Relaxed structures: In0.375Ga0.625As/In0.375Al0.625P on In0.125Ga0.875As(001)

Each layer is strained to the substrate's lattice, and an alloy is one quasirandom cell.

Bulk In0.375Al0.625P, strained in its (001) plane (In0.375Al0.625P), relaxed in r2SCAN+rVV10:
{"group": "Pm", "cell": {"a": 8.068, "b": 8.068, "c": 11.038, "beta": 90.0}, "sites": [["Al", "1a", 0.504, 0, 0.0571], ["Al", "1b", 0.5039, 0.5, 0.5673], ["Al", "1b", 0.5041, 0.5, 0.0577], ["Al", "1b", 0.9961, 0.5, 0.0585], ["Al", "2c", 0.2543, 0.2539, 0.8178], ["Al", "2c", 0.7458, 0.2538, 0.3075], ["Al", "2c", 0.7465, 0.2539, 0.8168], ["In", "1a", 0.5049, 0, 0.5674], ["In", "1a", 0.9944, 0, 0.5674], ["In", "1a", 0.9961, 0, 0.0577], ["In", "1b", 0.9946, 0.5, 0.5675], ["In", "2c", 0.2543, 0.2545, 0.3072], ["P", "1a", 0.2495, 0, 0.4375], ["P", "1a", 0.2635, 0, 0.932], ["P", "1a", 0.7362, 0, 0.9271], ["P", "1a", 0.7495, 0, 0.4214], ["P", "1b", 0.2503, 0.5, 0.9419], ["P", "1b", 0.2628, 0.5, 0.4479], ["P", "1b", 0.7356, 0.5, 0.4318], ["P", "1b", 0.7501, 0.5, 0.9372], ["P", "2c", 0.5017, 0.2636, 0.696], ["P", "2c", 0.5127, 0.2501, 0.1748], ["P", "2c", 0.9877, 0.2637, 0.185], ["P", "2c", 0.9992, 0.25, 0.7063]]}

A superlattice of the two layers (15 Al, 24 As, 15 Ga, 18 In and 24 P atoms), relaxed in r2SCAN:
96
Lattice="8.0681 0 0 0 8.0681 0 0 0 34.3323" pbc="T T T"
Ga 0 4.117 0.662
Ga 4.034 4.102 0.697
In 0 7.988 0.713
Ga 4.034 7.984 0.685
As 2.011 4.15 2.082
As 6.057 4.15 2.082
As 2.132 7.95 2.198
As 5.936 7.95 2.198
In 2.057 2.054 3.622
In 6.012 2.054 3.622
Ga 2.053 6.009 3.66
Ga 6.015 6.009 3.66
As 0 6.044 5.01
As 4.034 5.944 5.133
As 0 2.006 5.168
As 4.034 2.123 5.29
In 0 4.068 6.71
Ga 4.034 4.071 6.72
In 0 8.018 6.716
In 4.034 8.031 6.716
As 2.119 4.053 8.233
As 5.949 4.053 8.233
As 2.017 8.062 8.348
As 6.051 8.062 8.348
Ga 2.052 2.057 9.682
Ga 6.016 2.057 9.682
Ga 2.051 6.023 9.684
Ga 6.017 6.023 9.684
As 0 2.133 11.041
As 0 5.948 11.014
As 4.034 6.054 11.124
As 4.034 2.014 11.154
Ga 0 4.062 12.543
Ga 4.034 4.054 12.532
In 0 8.058 12.524
Ga 4.034 8.045 12.563
As 2.031 4.1 13.939
As 6.038 4.1 13.939
As 2.103 7.998 14.044
As 5.965 7.998 14.044
In 2.057 2.048 15.547
In 6.011 2.048 15.547
Ga 2.053 6.016 15.456
Ga 6.015 6.016 15.456
As 0 5.953 16.811
As 4.034 6.029 16.927
As 0 2.106 17.111
As 4.034 2.016 17.227
Al 0 4.124 18.441
Al 4.034 4.113 18.466
In 0 7.969 18.47
Al 4.034 7.974 18.461
P 2.014 4.178 19.751
P 6.055 4.178 19.751
P 2.133 7.935 19.868
P 5.935 7.935 19.868
In 2.053 2.054 21.178
In 6.015 2.054 21.178
Al 2.048 6.019 21.251
Al 6.02 6.019 21.251
P 0 6.046 22.499
P 0 2.013 22.628
P 4.034 5.932 22.614
P 4.034 2.123 22.744
In 0 4.06 24.09
Al 4.034 4.055 24.089
In 0 8.034 24.087
In 4.034 8.036 24.086
P 2.128 4.043 25.509
P 5.94 4.043 25.51
P 2.017 8.064 25.621
P 6.051 8.064 25.621
Al 2.049 6.023 26.842
Al 6.019 6.023 26.842
Al 2.049 2.05 26.854
Al 6.019 2.05 26.854
P 0 2.132 28.107
P 0 5.934 28.063
P 4.034 2.013 28.221
P 4.034 6.057 28.178
Al 0 4.06 29.503
Al 4.034 4.059 29.492
In 0 8.044 29.484
Al 4.034 8.043 29.525
P 2.031 4.12 30.793
P 6.038 4.12 30.793
P 2.109 7.984 30.907
P 5.959 7.984 30.907
Al 2.046 6.017 32.229
Al 6.023 6.017 32.229
In 2.05 2.053 32.289
In 6.018 2.053 32.289
P 0 5.963 33.488
P 4.034 6.027 33.591
P 0 2.11 33.756
P 4.034 2.02 33.855
